Relaxed structures from a DFT study of these cases:
- bis(cyclopentadienyl)ruthenium adsorbed on a full inhibitor layer of (dimethylamino)trimethylsilane (bound by SiMe3(NMe2) + H* → SiC3H9* + C2H7N; 2.8 per nm²), less one molecule per cell, on amorphous SiO2 with 4.1 OH per nm²
- the reaction O-H* + RuCp2 → O-Ru(C5H5)* + CpH (RuCp2 = bis(cyclopentadienyl)ruthenium) at a full inhibitor layer of (dimethylamino)trimethylsilane (bound by SiMe3(NMe2) + H* → SiC3H9* + C2H7N; 2.8 per nm²), less one molecule per cell, on amorphous SiO2 with 4.1 OH per nm²
- the reaction O-[C3H9Si]* + RuCp2 → O-Ru(C5H5)* + [C3H9Si]C5H5 (RuCp2 = bis(cyclopentadienyl)ruthenium) at a full inhibitor layer of (dimethylamino)trimethylsilane (bound by SiMe3(NMe2) + H* → SiC3H9* + C2H7N; 2.8 per nm²), less one molecule per cell, on amorphous SiO2 with 4.1 OH per nm²
- the reaction O-[C3H9Si]* + RuCp2 → O-Ru(C5H5)* + [C3H9Si]C5H5 (RuCp2 = bis(cyclopentadienyl)ruthenium) at a full inhibitor layer of (dimethylamino)trimethylsilane (bound by SiMe3(NMe2) + H* → SiC3H9* + C2H7N; 2.8 per nm²) on amorphous SiO2 with 4.1 OH per nm²
- the reaction O-H* + RuCp2 → O-Ru(C5H5)* + CpH (RuCp2 = bis(cyclopentadienyl)ruthenium) at a full inhibitor layer of (dimethylamino)trimethylsilane (bound by SiMe3(NMe2) + H* → SiC3H9* + C2H7N; 2.8 per nm²) on amorphous SiO2 with 4.1 OH per nm²
- bis(cyclopentadienyl)ruthenium adsorbed on a full inhibitor layer of (dimethylamino)trimethylsilane (bound by SiMe3(NMe2) + H* → SiC3H9* + C2H7N; 2.8 per nm²) on amorphous SiO2 with 4.1 OH per nm²

They can include metastable forms and reference structures, such as a clean host or a free molecule. Learned potentials proposed many of the starting structures, and made any amorphous part.

A slab (C22H54O60RuSi33), relaxed in r2SCAN+rVV10 with the first 34 atoms held:
170
Lattice="12.0481 0 0 -0.1842 12.0409 0 0 0 30" pbc="T T F"
H 6.495 8.504 6
H 1.397 2.37 6.221
H 5.891 4.253 6.189
H 11.44 11.547 6.235
O 0.269 11.591 6.618
O 0.771 2.226 6.933
O 8.161 3.645 7.092
H 10.633 4.226 7.212
Si 6.606 3.958 7.436
Si 6.571 8.685 7.449
Si 0.771 0.764 7.654
O 7.192 10.182 7.744
H 2.94 4.14 7.884
Si 9.444 3.98 8.027
O 5.941 2.668 8.148
O 7.549 7.546 8.092
O 5.076 8.57 8.086
O 2.237 0.405 8.21
O 6.488 5.182 8.481
O 9.145 0.083 8.704
O 11.695 0.874 8.784
O 9.067 5.368 8.81
O 3.884 10.753 8.875
O 9.703 2.679 8.951
Si 7.654 6.183 8.968
Si 7.948 10.878 9.001
Si 3.326 0.06 9.346
Si 10.2 1.178 9.301
Si 4.285 9.267 9.312
O 8.806 9.659 9.647
O 2.968 8.441 9.835
O 6.863 11.426 10.101
O 5.329 9.28 10.562
O 2.308 11.819 10.685
Si 2.987 4.326 9.331
O 2.955 5.914 9.51
Si 5.337 2.537 9.643
O 4.462 1.174 9.668
O 4.353 3.761 9.978
O 1.778 3.628 10.154
O 7.359 6.478 10.526
Si 2.83 7.047 10.63
O 6.557 2.71 10.692
O 10.336 1.085 10.908
Si 9.274 9.513 11.191
O 1.405 6.822 11.398
O 10.763 10.071 11.41
O 11.767 3.263 11.586
O 4.136 7.05 11.607
O 9.072 3.2 11.696
Si 1.336 3.35 11.687
O 9.059 8.018 11.738
Si 7.153 11.486 11.717
Si 10.464 2.368 11.893
Si 7.595 2.535 11.906
Si 5.005 8.406 11.929
O 7.816 0.94 12.044
Si 7.736 7.095 11.974
Si 2.036 0.342 12.124
O 8.338 10.477 12.062
O 2.059 1.976 12.202
O 0.318 11.977 12.362
O 6.448 7.959 12.516
O 1.729 4.6 12.678
Si 11.411 10.736 12.738
O 6.061 11.04 12.834
Si 1.183 6.134 12.871
O 3.994 9.263 12.865
O 8.121 5.963 13.032
O 2.782 11.66 13.242
O 7.063 3.055 13.337
O 0.315 9.53 13.254
O 10.654 1.913 13.425
O 11.782 6.015 13.623
O 1.903 7.266 13.816
O 10.292 11.354 13.764
Si 3.395 10.316 13.933
H 9.79 3.929 14.039
H 4.33 3.372 14.167
Si 1.111 8.62 14.322
Si 10.096 0.771 14.436
O 5.988 0.988 14.371
Si 5.945 11.436 14.429
H 1.139 1.952 14.608
Si 7.168 2.077 14.64
Si 8.498 5.702 14.604
O 8.56 1.23 14.707
O 9.206 4.218 14.746
H 5.106 4.812 14.831
O 2.285 9.583 14.874
O 4.578 10.74 14.931
O 9.699 6.772 15.014
H 5.378 6.893 15.008
C 4.393 4.017 15.05
Si 11.294 6.63 15.089
H 3.4 4.446 15.184
O -0.056 8.098 15.31
H 3.592 1.157 15.417
H 0.308 3.303 15.387
O 7.231 5.801 15.523
O 7.075 11.028 15.508
C 0.961 2.443 15.568
H 4.172 7.984 15.727
O 10.817 0.788 15.859
H 1.916 2.811 15.923
C 5.054 7.359 15.936
O 6.683 2.772 16.006
H 6.782 8.833 16.076
H 1.36 11.301 16.248
C 4.035 1.356 16.391
Si 5.058 2.921 16.41
O 11.797 5.772 16.375
C 6.163 8.128 16.603
H 4.569 0.462 16.695
Si 0.108 1.249 16.707
H 9.422 4.682 16.899
H 2.258 7.766 16.92
H 9.665 10.323 16.877
H 2.49 4.517 16.963
H 4.198 5.505 16.97
H 3.226 1.492 17.113
C 4.817 6.375 17.05
Si 7.428 11.216 17.138
C 0.856 11.733 17.114
H 8.574 8.971 17.162
H 9.146 1.186 17.252
Ru 7.058 6.333 17.532
C 8.797 9.994 17.458
H 0.141 10.993 17.486
H 9.837 7.246 17.639
C 8.255 0.814 17.742
H 7.492 1.584 17.702
C 8.965 5.185 17.738
C 1.552 7.658 17.744
H 0.867 8.506 17.715
Si 0.67 6.016 17.75
H 5.075 10.455 17.785
C 1.92 4.658 17.876
H 1.611 11.884 17.888
C 5.981 8.092 18.006
H 1.457 3.708 18.134
C 9.162 6.547 18.099
H 11.009 2.932 18.151
C 5.02 3.319 18.242
C 5.869 11.083 18.184
H 5.659 0.05 18.32
C 11.559 2.001 18.307
C 5.132 6.973 18.283
H 5.415 4.284 18.541
H 9.089 10.002 18.513
H 4.002 3.211 18.614
H 7.686 3.567 18.559
C 8.02 4.588 18.605
H 5.615 2.54 18.734
H 2.617 4.922 18.675
H 2.132 7.725 18.671
H 6.415 8.745 18.741
H 8.491 0.632 18.798
H 10.889 1.299 18.808
H 0.336 2.202 18.994
C 8.32 6.798 19.223
H 6.123 10.727 19.186
H 4.822 6.639 19.263
H 11.114 5.063 19.445
C 11.786 5.918 19.368
C 7.598 5.598 19.521
H 11.224 6.817 19.618
H 8.249 7.731 19.76
H 0.513 5.795 20.132
H 6.885 5.469 20.322

A slab (C17H48O60RuSi33), relaxed in r2SCAN+rVV10 with the first 34 atoms held:
159
Lattice="12.0481 0 0 -0.1842 12.0409 0 0 0 30" pbc="T T F"
H 6.495 8.504 6
H 1.397 2.37 6.221
H 5.891 4.253 6.189
H 11.44 11.547 6.235
O 0.269 11.591 6.618
O 0.771 2.226 6.933
O 8.161 3.645 7.092
H 10.633 4.226 7.212
Si 6.606 3.958 7.436
Si 6.571 8.685 7.449
Si 0.771 0.764 7.654
O 7.192 10.182 7.744
H 2.94 4.14 7.884
Si 9.444 3.98 8.027
O 5.941 2.668 8.148
O 7.549 7.546 8.092
O 5.076 8.57 8.086
O 2.237 0.405 8.21
O 6.488 5.182 8.481
O 9.145 0.083 8.704
O 11.695 0.874 8.784
O 9.067 5.368 8.81
O 3.884 10.753 8.875
O 9.703 2.679 8.951
Si 7.654 6.183 8.968
Si 7.948 10.878 9.001
Si 3.326 0.06 9.346
Si 10.2 1.178 9.301
Si 4.285 9.267 9.312
O 8.806 9.659 9.647
O 2.968 8.441 9.835
O 6.863 11.426 10.101
O 5.329 9.28 10.562
O 2.308 11.819 10.685
Si 3.015 4.312 9.33
O 3.011 5.904 9.48
O 4.468 1.165 9.664
Si 5.356 2.518 9.652
O 4.378 3.747 9.991
O 1.798 3.62 10.15
O 7.358 6.451 10.536
Si 2.837 7.031 10.596
O 6.571 2.638 10.726
O 10.335 1.076 10.904
Si 9.198 9.499 11.222
O 1.388 6.782 11.303
O 10.655 10.112 11.489
O 11.768 3.231 11.576
O 4.12 7.044 11.603
Si 1.335 3.331 11.676
O 9.044 7.986 11.738
Si 7.103 11.488 11.709
O 9.081 3.173 11.773
Si 10.485 2.324 11.923
Si 7.615 2.458 11.94
Si 4.994 8.396 11.92
Si 7.712 7.079 11.99
Si 2.007 0.327 12.121
O 7.924 0.881 12.061
O 8.168 10.367 12.102
O 2.049 1.961 12.207
O 0.282 11.973 12.336
O 6.428 7.955 12.509
O 1.714 4.59 12.656
O 5.861 11.286 12.723
Si 1.155 6.123 12.782
Si 11.393 10.74 12.782
O 4.021 9.274 12.864
O 8.043 5.986 13.104
O 0.334 9.533 13.219
O 2.723 11.629 13.246
O 10.688 1.853 13.441
O 7.054 2.901 13.388
O 11.731 6.058 13.478
H 9.462 3.959 13.583
O 1.892 7.24 13.719
Si 3.377 10.302 13.929
O 10.348 11.342 13.894
H 4.171 2.901 14.172
H 4.913 4.513 14.231
Si 1.121 8.584 14.264
Si 5.916 11.377 14.366
Si 10.171 0.781 14.54
O 9.356 4.209 14.507
Si 8.553 5.641 14.628
O 6.083 0.897 14.752
Si 7.243 2.022 14.752
H 1.334 2.199 14.8
C 4.33 3.782 14.797
O 2.312 9.497 14.845
O 8.626 1.191 14.85
O 4.522 10.794 14.938
H 3.349 4.219 15
Si 11.32 6.591 14.994
O 9.726 6.736 15.04
O 7.135 10.563 15.002
O -0.041 8.065 15.254
H 1.187 11.431 15.444
O 7.393 5.607 15.69
C 1.145 2.511 15.832
H 0.546 3.423 15.797
O 10.887 0.922 15.961
O 6.816 2.947 16.023
H 9.58 9.028 15.999
H 2.923 6.295 16.136
O 11.953 5.704 16.195
H 2.113 2.753 16.268
H 6.684 7.683 16.263
Si 5.215 3.4 16.38
C 1.053 11.596 16.512
H 2.421 7.909 16.634
Si 7.404 10.043 16.57
Si 0.292 1.126 16.727
H 5.322 8.737 16.704
H 9.807 10.633 16.711
H 4.284 1.135 16.782
H 5.091 5.82 16.782
C 9.217 9.715 16.764
H 10.451 3.864 16.873
C 2.475 6.867 16.949
C 6.38 8.529 16.886
H 0.517 10.732 16.914
H 2.049 11.618 16.959
C 4.485 2.02 17.389
Ru 7.731 4.465 17.41
C 5.268 4.954 17.419
H 7.531 0.324 17.468
Si 0.824 6.213 17.506
C 9.761 4.077 17.673
H 9.397 9.258 17.742
C 6.873 11.414 17.724
H 5.791 11.558 17.694
H 9.781 6.323 17.809
H 3.164 6.837 17.797
H 11.575 8.317 17.83
H 3.554 2.329 17.871
H 6.483 8.212 17.929
H 1.579 3.92 18.141
H 6.132 5.274 18.071
H 5.186 1.74 18.179
H 8.98 2.05 18.238
H 4.464 4.862 18.155
C 9.43 5.379 18.193
C 8.988 3.115 18.42
C 12.016 1.392 18.538
C -0.005 7.576 18.48
C 1.083 4.757 18.633
H 11.448 2.292 18.762
H 7.146 11.171 18.755
H 11.463 0.533 18.929
H 0.141 4.396 19.047
H 0.915 1.446 19.082
H 0.768 8.094 19.056
C 8.47 5.211 19.237
H 11.299 7.211 19.189
C 8.209 3.801 19.392
H 1.711 5.074 19.472
H 8.014 6.008 19.807
H 7.526 3.35 20.096

A slab (C22H54O60RuSi33), relaxed in r2SCAN+rVV10 with the first 34 atoms held:
170
Lattice="12.0481 0 0 -0.1842 12.0409 0 0 0 30" pbc="T T F"
H 6.495 8.504 6
H 1.397 2.37 6.221
H 5.891 4.253 6.189
H 11.44 11.547 6.235
O 0.269 11.591 6.618
O 0.771 2.226 6.933
O 8.161 3.645 7.092
H 10.633 4.226 7.212
Si 6.606 3.958 7.436
Si 6.571 8.685 7.449
Si 0.771 0.764 7.654
O 7.192 10.182 7.744
H 2.94 4.14 7.884
Si 9.444 3.98 8.027
O 5.941 2.668 8.148
O 7.549 7.546 8.092
O 5.076 8.57 8.086
O 2.237 0.405 8.21
O 6.488 5.182 8.481
O 9.145 0.083 8.704
O 11.695 0.874 8.784
O 9.067 5.368 8.81
O 3.884 10.753 8.875
O 9.703 2.679 8.951
Si 7.654 6.183 8.968
Si 7.948 10.878 9.001
Si 3.326 0.06 9.346
Si 10.2 1.178 9.301
Si 4.285 9.267 9.312
O 8.806 9.659 9.647
O 2.968 8.441 9.835
O 6.863 11.426 10.101
O 5.329 9.28 10.562
O 2.308 11.819 10.685
Si 3.022 4.313 9.335
O 3.015 5.904 9.514
O 4.475 1.164 9.667
Si 5.371 2.516 9.669
O 4.385 3.745 9.991
O 1.798 3.626 10.147
O 7.308 6.466 10.518
Si 2.84 7.043 10.617
O 6.558 2.641 10.788
O 10.341 1.059 10.898
Si 9.202 9.47 11.211
O 1.403 6.817 11.349
O 10.685 10.018 11.443
O 11.75 3.251 11.554
O 4.111 7.076 11.637
Si 1.315 3.344 11.667
O 9.021 7.957 11.728
Si 7.114 11.466 11.718
O 9.101 3.141 11.801
Si 10.509 2.295 11.925
Si 4.971 8.437 11.941
O 7.939 0.856 12.04
Si 7.627 2.429 11.992
Si 7.667 7.088 11.962
Si 1.972 0.337 12.098
O 8.196 10.354 12.101
O 1.999 1.964 12.197
O 0.263 11.92 12.247
O 6.416 7.989 12.509
O 1.706 4.596 12.654
Si 11.447 10.649 12.714
Si 1.174 6.134 12.815
O 5.904 11.252 12.774
O 3.995 9.317 12.893
O 7.956 5.943 13.04
O 0.415 9.456 13.129
O 2.662 11.663 13.249
O 10.787 1.779 13.417
O 7.185 2.828 13.49
H 9.48 3.889 13.489
O 11.74 6.076 13.479
O 1.919 7.215 13.799
Si 3.314 10.354 13.943
O 10.428 11.218 13.856
H 4.357 2.304 13.951
H 3.611 3.901 13.982
Si 1.126 8.574 14.281
O 9.522 4.26 14.378
Si 5.906 11.331 14.423
Si 10.307 0.669 14.494
C 4.301 3.237 14.511
H 5.277 3.716 14.506
Si 8.618 5.606 14.487
O 8.759 1.005 14.793
H 5.865 7.346 14.81
O 6.245 0.82 14.851
Si 7.418 1.939 14.866
O 9.655 6.805 14.889
O 2.251 9.559 14.89
O 4.431 10.911 14.939
Si 11.253 6.619 14.961
H 1.679 1.914 15.212
O -0.091 8.083 15.225
O 6.922 10.323 15.155
H 1.264 3.591 15.532
H 4.487 8.198 15.539
O 7.511 5.442 15.637
C 5.502 7.832 15.713
H 7.357 4.476 15.837
O 11.135 0.787 15.865
C 1.773 2.718 15.949
O 7.289 2.888 16.131
Si 3.594 3.053 16.219
O 11.738 5.726 16.221
H 9.054 8.916 16.278
Si 6.597 9.19 16.353
H 3.682 5.496 16.492
H 5.439 7.057 16.481
H 2.35 7.091 16.612
H 11.473 9.87 16.738
H 1.21 2.406 16.826
H 3.738 0.728 16.854
C 8.256 8.591 16.948
H 8.304 7.503 16.99
H 8.51 11.31 16.951
H 6.197 0.641 17.077
C 3.976 4.648 17.113
H 0.822 10.869 17.137
H 5.062 4.718 17.245
Si 10.993 0.129 17.378
C 4.174 1.604 17.36
H 1.493 8.389 17.436
C 11.841 10.632 17.425
C 1.773 7.337 17.504
H 4.74 10.38 17.544
C 5.604 1.272 17.717
Si 0.262 6.256 17.705
C 9.006 11.875 17.74
H 8.675 0.799 17.829
H 9.429 4.358 17.811
C 5.702 9.939 17.811
H 7.18 5.807 17.933
H 8.465 8.982 17.945
H 10.662 8.088 18.015
H 3.506 4.747 18.092
Ru 6.962 2.977 18.171
H 1.254 4.029 18.221
H 6.297 10.69 18.332
H 11.274 2.343 18.434
H 2.445 7.223 18.359
H 11.868 10.199 18.428
C 8.645 4.25 18.548
H 5.507 9.127 18.52
C 11.627 1.334 18.644
C 7.448 5.009 18.607
C 10.985 7.22 18.587
H 0.668 1.358 18.684
C 3.561 1.841 18.703
C 0.654 4.768 18.748
H 8.879 11.335 18.683
H 2.539 2.166 18.85
H 10.104 6.612 18.803
C 5.754 1.32 19.108
H 11.789 4.283 19.098
C 8.55 3.21 19.54
H 11.382 7.581 19.542
H 11.275 1.044 19.639
C 6.613 4.46 19.649
H 1.211 5.088 19.634
H 6.511 0.775 19.661
C 4.474 1.72 19.686
H 9.293 2.452 19.737
H 5.628 4.809 19.918
C 7.324 3.391 20.258
H 4.295 1.884 20.741
H 6.971 2.777 21.07

A slab (C14H40O60RuSi32), relaxed in r2SCAN+rVV10 with the first 34 atoms held:
147
Lattice="12.0481 0 0 -0.1842 12.0409 0 0 0 30" pbc="T T F"
H 6.495 8.504 6
H 1.397 2.37 6.221
H 5.891 4.253 6.189
H 11.44 11.547 6.235
O 0.269 11.591 6.618
O 0.771 2.226 6.933
O 8.161 3.645 7.092
H 10.633 4.226 7.212
Si 6.606 3.958 7.436
Si 6.571 8.685 7.449
Si 0.771 0.764 7.654
O 7.192 10.182 7.744
H 2.94 4.14 7.884
Si 9.444 3.98 8.027
O 5.941 2.668 8.148
O 7.549 7.546 8.092
O 5.076 8.57 8.086
O 2.237 0.405 8.21
O 6.488 5.182 8.481
O 9.145 0.083 8.704
O 11.695 0.874 8.784
O 9.067 5.368 8.81
O 3.884 10.753 8.875
O 9.703 2.679 8.951
Si 7.654 6.183 8.968
Si 7.948 10.878 9.001
Si 3.326 0.06 9.346
Si 10.2 1.178 9.301
Si 4.285 9.267 9.312
O 8.806 9.659 9.647
O 2.968 8.441 9.835
O 6.863 11.426 10.101
O 5.329 9.28 10.562
O 2.308 11.819 10.685
Si 3.028 4.312 9.33
O 3.067 5.904 9.48
O 4.479 1.158 9.664
Si 5.371 2.51 9.669
O 4.38 3.732 9.994
O 1.794 3.646 10.145
O 7.3 6.462 10.52
Si 2.861 7.031 10.589
O 6.544 2.634 10.803
O 10.334 1.068 10.897
Si 9.199 9.454 11.208
O 1.41 6.789 11.273
O 10.689 9.982 11.433
O 11.723 3.266 11.523
O 4.114 7.072 11.629
Si 1.29 3.345 11.654
O 9.007 7.944 11.729
Si 7.12 11.461 11.726
O 9.069 3.145 11.832
Si 10.49 2.31 11.916
Si 4.964 8.436 11.939
O 7.96 0.85 12.018
Si 7.602 2.411 12.013
Si 7.647 7.087 11.967
Si 1.959 0.331 12.094
O 8.2 10.344 12.1
O 1.962 1.959 12.186
O 0.259 11.884 12.221
O 6.405 7.996 12.519
O 1.665 4.589 12.653
Si 1.149 6.136 12.739
Si 11.455 10.613 12.699
O 5.947 11.282 12.836
O 3.992 9.327 12.88
O 7.911 5.955 13.066
O 0.393 9.412 13.148
O 11.674 6.18 13.3
O 2.636 11.651 13.251
O 10.8 1.782 13.397
H 9.395 3.936 13.436
O 7.126 2.752 13.522
O 1.923 7.183 13.734
O 10.447 11.197 13.837
Si 3.306 10.349 13.939
O 9.473 4.274 14.339
Si 1.141 8.522 14.27
Si 10.341 0.65 14.451
Si 8.59 5.625 14.506
Si 5.914 11.321 14.49
O 8.781 0.92 14.752
Si 11.244 6.578 14.842
Si 7.459 1.879 14.891
O 9.649 6.82 14.887
O 2.254 9.521 14.878
O 4.414 10.911 14.936
O 6.269 0.787 15.014
H 5.728 7.39 15.027
O 6.885 10.26 15.227
O -0.021 7.97 15.252
H 4.301 8.264 15.614
O 7.506 5.479 15.686
O 11.195 0.803 15.815
H 7.339 4.526 15.882
O 11.736 5.47 15.891
C 5.295 7.91 15.884
O 7.485 2.827 16.163
H 2.71 4.862 16.152
H 9.949 9.987 16.297
H 2.615 6.595 16.447
Si 6.405 9.269 16.499
H 8.599 8.06 16.647
H 11.673 9.951 16.628
H 5.175 7.16 16.671
C 2.387 5.616 16.874
C 10.71 10.286 17.018
Si 10.997 0.068 17.282
H 0.566 2.989 17.324
Si 0.582 5.434 17.281
C 7.879 8.504 17.333
H 8.569 0.565 17.363
H 4.581 10.687 17.46
H 1.325 0.394 17.825
H 2.999 5.501 17.774
C 5.548 10.313 17.795
C 9.416 0.804 18.012
C 0.235 3.768 18.013
H 6.136 5.122 18.036
H 7.492 7.704 17.973
H 0.243 7.779 18.001
H 8.393 9.22 17.974
H 10.537 9.744 17.95
H 9.661 1.899 18.052
Ru 7.967 2.965 18.111
H 6.166 11.173 18.073
H 11.207 3.638 18.161
H 8.768 5.649 18.251
C 0.397 0.391 18.403
C 0.028 6.798 18.427
H 11 6.75 18.62
C 6.829 4.616 18.691
H 5.392 9.72 18.701
C 8.232 4.9 18.817
H 0.337 1.329 18.95
H 9.225 0.458 19.027
H 0.74 3.62 18.971
H 0.282 11.617 19.127
H 0.542 6.727 19.39
C 6.55 3.495 19.547
H 5.597 2.994 19.642
C 8.792 3.994 19.784
H 9.827 3.955 20.087
C 7.756 3.129 20.232
H 7.865 2.312 20.929

A molecule (C8H14Si), relaxed in r2SCAN+rVV10:
23
C8H14Si
Si -0.474 0.734 0.073
C -2.182 0.898 -0.672
H -2.956 0.551 0.018
H -2.398 1.942 -0.91
H -2.274 0.323 -1.595
C -0.378 1.767 1.63
H -0.64 2.806 1.418
H 0.628 1.759 2.054
H -1.067 1.404 2.397
C 0.824 1.279 -1.149
H 0.73 2.351 -1.339
H 0.72 0.758 -2.102
H 1.83 1.091 -0.772
C -0.218 -1.11 0.564
C 1.142 -1.238 1.128
C 1.919 -1.918 0.246
C 1.11 -2.325 -0.879
C -0.164 -1.896 -0.687
H -1.051 -1.324 1.241
H 1.455 -0.811 2.07
H 2.976 -2.118 0.353
H 1.473 -2.874 -1.737
H -1.004 -2.048 -1.35

A slab (C19H46O60RuSi32), relaxed in r2SCAN+rVV10 with the first 34 atoms held:
158
Lattice="12.0481 0 0 -0.1842 12.0409 0 0 0 27.5" pbc="T T F"
H 6.495 8.504 6
H 1.397 2.37 6.221
H 5.891 4.253 6.189
H 11.44 11.547 6.235
O 0.269 11.591 6.618
O 0.771 2.226 6.933
O 8.161 3.645 7.092
H 10.633 4.226 7.212
Si 6.606 3.958 7.436
Si 6.571 8.685 7.449
Si 0.771 0.764 7.654
O 7.192 10.182 7.743
H 2.94 4.14 7.884
Si 9.444 3.98 8.027
O 5.941 2.668 8.148
O 7.549 7.546 8.092
O 5.076 8.57 8.086
O 2.237 0.405 8.21
O 6.488 5.182 8.481
O 9.145 0.083 8.704
O 11.695 0.874 8.784
O 9.067 5.368 8.81
O 3.884 10.753 8.875
O 9.703 2.679 8.951
Si 7.654 6.183 8.968
Si 7.948 10.878 9
Si 3.326 0.06 9.347
Si 10.2 1.178 9.301
Si 4.285 9.267 9.312
O 8.806 9.659 9.647
O 2.968 8.441 9.835
O 6.863 11.426 10.101
O 5.329 9.28 10.562
O 2.308 11.819 10.685
Si 3.014 4.302 9.327
O 3.043 5.898 9.451
O 4.472 1.16 9.661
Si 5.357 2.515 9.657
O 4.374 3.739 9.991
O 1.796 3.617 10.149
O 7.286 6.452 10.515
Si 2.863 7.019 10.567
O 6.542 2.637 10.761
O 10.336 1.097 10.907
Si 9.208 9.478 11.213
O 1.417 6.777 11.257
O 10.688 10.01 11.507
O 11.737 3.272 11.552
O 4.14 7.038 11.584
O 9.042 3.185 11.742
Si 1.304 3.324 11.667
O 9.003 7.959 11.703
Si 7.111 11.475 11.719
Si 10.45 2.371 11.915
Si 7.666 7.078 11.943
Si 4.969 8.408 11.921
Si 7.602 2.461 11.966
Si 1.989 0.293 12.128
O 7.899 0.878 12.07
O 8.198 10.366 12.093
O 1.969 1.928 12.199
O 0.303 11.834 12.363
O 6.408 7.967 12.53
O 1.709 4.582 12.642
Si 1.182 6.13 12.731
Si 11.381 10.639 12.828
O 5.908 11.218 12.777
O 3.985 9.256 12.88
O 7.975 5.952 13.049
O 11.717 6.149 13.31
O 2.726 11.616 13.257
O 10.69 1.875 13.423
O 7.081 2.873 13.444
O 0.195 9.397 13.411
O 1.944 7.213 13.691
O 10.311 11.313 13.86
Si 3.344 10.284 13.958
Si 1.132 8.476 14.362
Si 5.919 11.327 14.423
Si 10.217 0.761 14.498
H 4.315 3.516 14.641
Si 8.337 6.173 14.623
H 5.298 4.983 14.718
O 9.703 7.048 14.71
O 6.086 0.853 14.802
O 8.668 1.134 14.826
Si 7.268 1.946 14.78
Si 11.23 6.542 14.836
H 6.638 7.591 14.823
H 1.905 1.754 14.942
O 2.27 9.494 14.892
O 4.508 10.748 14.955
H 0.857 3.172 15.129
O 7.104 10.522 15.14
C 4.683 4.3 15.309
O 8.714 4.809 15.396
O 7.111 6.94 15.353
O 0.122 7.755 15.406
C 1.402 2.394 15.67
H 8.048 4.161 15.714
H 3.819 4.862 15.672
O 11.372 5.277 15.83
O 11.037 0.879 15.858
H 10.544 4.769 15.875
O 7.056 2.908 16.064
H 2.178 2.889 16.258
H 9.284 8.653 16.346
H 9.935 10.292 16.431
Si 5.644 3.586 16.732
H 1.231 11.272 16.71
Si 0.259 1.428 16.771
H 3.008 7.53 16.844
Si 7.494 10.315 16.766
H 4.391 1.444 16.938
C 9.198 9.609 16.862
H 1.62 5.207 16.951
H 6.198 8.212 17.159
H 8.439 0.586 17.339
H 5.205 9.655 17.422
H 6.809 5.651 17.453
C 0.922 11.976 17.488
H 6.691 0.421 17.557
C 4.673 2.261 17.606
C 6.202 9.228 17.554
C 2.217 5.631 17.745
C 2.935 6.868 17.694
C 7.464 11.949 17.664
H 11.352 3.493 17.795
H -0.025 9.11 17.803
C 6.262 4.843 17.941
H 9.464 9.453 17.91
H 2.003 0.226 18.042
H 3.758 2.711 18.002
C 11.603 2.485 18.134
H 10.754 6.759 18.093
H 0.26 11.446 18.178
H 5.225 1.848 18.452
H 10.703 2.025 18.549
H 5.422 5.29 18.476
H 6.397 9.164 18.629
H 6.92 4.37 18.676
C -0.069 8.529 18.71
H 7.61 11.753 18.73
H 0.275 2.586 18.95
C 11.302 7.28 18.863
C 3.541 7.083 18.971
C 2.391 5.078 19.054
Ru 1.379 6.995 19.21
H 4.156 7.926 19.244
H 1.971 4.15 19.412
C 3.206 5.976 19.812
C 0.541 8.858 19.961
C 11.497 6.834 20.206
H 1.127 9.74 20.168
H 11.109 5.922 20.633
H 3.522 5.838 20.835
C 0.245 7.808 20.885
H 0.564 7.761 21.915
